Relaxed crystal structures

PF3 (P63mc), relaxed in r2SCAN+D4:
{"group": "P6_3mc", "cell": {"a": 5.872, "c": 4.599}, "sites": [["P", "2b", "1/3", "2/3", 0], ["F", "6c", 0.1995, 0.8005, 0.1738]]}

POF3 (P-3m1), relaxed in r2SCAN+D4:
{"group": "P-3m1", "cell": {"a": 5.262, "c": 5.981}, "sites": [["P", "2d", "1/3", "2/3", 0.3147], ["O", "2d", "1/3", "2/3", 0.5567], ["F", "6i", 0.1837, 0.8163, 0.2009]]}

P2O2F4 (P1), relaxed in r2SCAN+D4:
{"group": "P1", "cell": {"a": 6.801, "b": 4.702, "c": 4.773, "alpha": 54.98, "beta": 72.54, "gamma": 83.18}, "sites": [["P", "1a", 0, 0, 0], ["P", "1a", 0.4435, 0.1434, 0.8471], ["O", "1a", 0.23, 0.9429, 0.0959], ["O", "1a", 0.6194, 0.9738, -0.0251], ["F", "1a", 0.8704, 0.8969, 0.3808], ["F", "1a", 0.9874, 0.6316, 1.069], ["F", "1a", 0.4173, 0.5075, -0.2258], ["F", "1a", 0.4511, 0.229, 0.4808]]}

PHF2 (P-1), relaxed in r2SCAN+D4:
{"group": "P-1", "cell": {"a": 6.063, "b": 4.63, "c": 4.632, "alpha": 118.07, "beta": 77, "gamma": 85.97}, "sites": [["P", "2i", 0.3243, 0.6388, 0.7819], ["F", "2i", 0.3227, -0.001, 0.8171], ["F", "2i", 0.1527, 0.7711, 0.1564], ["H", "2i", 0.1554, 0.5455, 0.6043]]}

P3O4F5 (Cm), relaxed in r2SCAN+D4:
{"group": "Cm", "cell": {"a": 9.244, "b": 10.156, "c": 4.486, "beta": 115.69}, "sites": [["P", "2a", 0, 0, 0], ["F", "2a", 0.1374, 0, 0.3581], ["O", "4b", 0.8972, 0.1215, 0.0818], ["P", "4b", 0.7838, 0.2295, 0.853], ["O", "4b", 0.7003, 0.3066, 1.0007], ["F", "4b", 0.8864, 0.3093, 0.7273], ["F", "4b", 0.674, 0.1542, 0.5376]]}

P2O2F4 (P21), relaxed in r2SCAN+D4:
{"group": "P2_1", "cell": {"a": 4.678, "b": 13.139, "c": 4.715, "beta": 124.16}, "sites": [["P", "2a", 0.074, 0, 0.0228], ["P", "2a", 0.2404, 0.2199, 1.0461], ["O", "2a", 1.0697, 0.1174, 0.8677], ["O", "2a", 1.0522, 0.3107, 0.8616], ["F", "2a", 0.9778, 0.9454, 0.685], ["F", "2a", 0.6977, 1.0104, 0.9382], ["F", "2a", 0.6078, 0.2135, 0.129], ["F", "2a", 0.3201, 0.2092, 0.4091]]}

(PHF2)(PF3) (P1), relaxed in r2SCAN+D4:
{"group": "P1", "cell": {"a": 6.531, "b": 4.663, "c": 4.808, "alpha": 119.17, "beta": 80.51, "gamma": 82.92}, "sites": [["P", "1a", 0.314, 0.656, 0.811], ["P", "1a", 0.6908, 0.3393, 0.1485], ["F", "1a", 0.3147, 0.0164, 0.8487], ["F", "1a", 0.1892, 0.7895, 0.1805], ["H", "1a", 0.1335, 0.6062, 0.6775], ["F", "1a", 0.7149, 0.9827, 0.1192], ["F", "1a", 0.8454, 0.2099, 0.8016], ["F", "1a", 0.856, 0.4689, 0.3575]]}

P2O2F4 (P-1), relaxed in r2SCAN+D4:
{"group": "P-1", "cell": {"a": 6.909, "b": 7.833, "c": 4.963, "alpha": 88.66, "beta": 92.28, "gamma": 60.22}, "sites": [["P", "2i", 0.7535, 0.8089, 0.8168], ["P", "2i", 0.2179, 0.7415, 0.7385], ["O", "2i", 0.0286, 0.724, 0.8682], ["O", "2i", 0.2875, 0.8723, 0.8535], ["F", "2i", 0.7284, 0.7556, 0.1147], ["F", "2i", 0.7794, 0.6157, 0.6903], ["F", "2i", 0.1463, 0.7855, 0.4355], ["F", "2i", 0.4047, 0.5261, 0.7389]]}

P2O2F4 (P-1), relaxed in r2SCAN+D4:
{"group": "P-1", "cell": {"a": 6.807, "b": 4.711, "c": 7.835, "alpha": 85.11, "beta": 73.65, "gamma": 83.38}, "sites": [["P", "2i", 0.8432, 0.7404, 0.7803], ["P", "2i", 0.2868, 0.8003, 0.7035], ["O", "2i", 0.0736, 0.7352, 0.8272], ["O", "2i", 0.4637, 0.6919, 0.7652], ["F", "2i", 0.7172, 0.8225, 0.9718], ["F", "2i", 0.8358, 0.4069, 0.8073], ["F", "2i", 0.2676, 0.1267, 0.6623], ["F", "2i", 0.2897, 0.6998, 0.5206]]}

P2O2F4 (Cc), relaxed in r2SCAN+D4:
{"group": "Cc", "cell": {"a": 4.667, "b": 7.912, "c": 13.456, "beta": 100.25}, "sites": [["P", "4a", 0, 0.9902, 0], ["P", "4a", 0.9554, -0.0312, 0.2182], ["O", "4a", -0.0154, 0.0601, 0.1187], ["O", "4a", 0.0872, 0.0538, 0.3104], ["F", "4a", 0.8829, 0.1617, 0.9504], ["F", "4a", 0.3352, 0.0282, 1.0095], ["F", "4a", 0.6283, 0.9326, 0.2094], ["F", "4a", 0.0652, 0.7878, 0.2053]]}

(PF3)(P2O2F4) (P1), relaxed in r2SCAN+D4:
{"group": "P1", "cell": {"a": 6.886, "b": 5.49, "c": 5.311, "alpha": 96.46, "beta": 77.08, "gamma": 102.86}, "sites": [["P", "1a", 0, 0, 0], ["P", "1a", 0.3497, 0.8981, 1.1666], ["P", "1a", 0.6546, 0.5812, 0.5392], ["O", "1a", 0.2486, 1.04, 0.0114], ["O", "1a", 0.5604, 0.8829, 1.0656], ["F", "1a", 0.9324, 0.1237, 0.279], ["F", "1a", 1.0295, 1.2359, 0.8452], ["F", "1a", 0.3061, 0.0188, 0.4435], ["F", "1a", 0.422, 0.6007, 0.6095], ["F", "1a", 0.644, 0.421, 0.2747], ["F", "1a", 0.6354, 0.3591, 0.7112], ["F", "1a", 0.2021, 0.6424, 0.2046]]}

P2O2F4 (P21), relaxed in PBE+D3:
{"group": "P2_1", "cell": {"a": 4.873, "b": 13.385, "c": 4.909, "beta": 124.98}, "sites": [["P", "2a", 0.0352, 0, -0.006], ["P", "2a", 0.1781, 0.2192, 0.0233], ["O", "2a", 0.006, 0.1187, 0.841], ["O", "2a", -0.0038, 0.3103, 0.848], ["F", "2a", 0.9381, 0.9486, 0.6587], ["F", "2a", 0.6696, 0.0029, 0.9173], ["F", "2a", 0.5375, 0.2124, 0.1068], ["F", "2a", 0.259, 0.2068, 0.3783]]}

P2O2F4 (P-1), relaxed in PBE+D3:
{"group": "P-1", "cell": {"a": 7.03, "b": 8.251, "c": 5.025, "alpha": 91.11, "beta": 88.5, "gamma": 62.9}, "sites": [["P", "2i", 0.7715, 0.8077, 0.8659], ["P", "2i", 0.2305, 0.7448, 0.7588], ["O", "2i", 0.0215, 0.7864, 0.923], ["O", "2i", 0.3576, 0.8306, 0.8592], ["F", "2i", 0.73, 0.7786, 0.1689], ["F", "2i", 0.8484, 0.6027, 0.758], ["F", "2i", 0.1603, 0.7905, 0.4665], ["F", "2i", 0.3538, 0.5334, 0.7324]]}

P2O2F4 (P-1), relaxed in r2SCAN+D4:
{"group": "P-1", "cell": {"a": 6.834, "b": 7.436, "c": 5.072, "alpha": 105.08, "beta": 93.34, "gamma": 78.09}, "sites": [["P", "2i", 0.6488, 0.7729, 0.921], ["P", "2i", 0.0769, 0.7492, 0.7983], ["O", "2i", 0.9003, 0.7099, 0.9374], ["O", "2i", 0.2085, 0.8632, 0.9674], ["F", "2i", 0.6189, 0.8173, 0.2369], ["F", "2i", 0.6152, 0.5622, 0.8481], ["F", "2i", -0.0126, 0.8193, 0.5501], ["F", "2i", 0.1857, 0.5471, 0.6557]]}

P2O2F4 (P21), relaxed in r2SCAN+D4:
{"group": "P2_1", "cell": {"a": 10.348, "b": 4.518, "c": 5.161, "beta": 76.41}, "sites": [["P", "2a", 0.0763, 0, 0.072], ["P", "2a", 0.376, 0.2448, 0.2968], ["O", "2a", 0.0451, 0.3269, -0.0051], ["O", "2a", 0.1008, 0.964, 0.3341], ["F", "2a", 0.1921, -0.0849, 0.8416], ["F", "2a", 0.5071, 0.4392, 0.2594], ["F", "2a", 0.2914, 0.423, 0.5396], ["F", "2a", 0.3206, 0.4054, 0.0724]]}
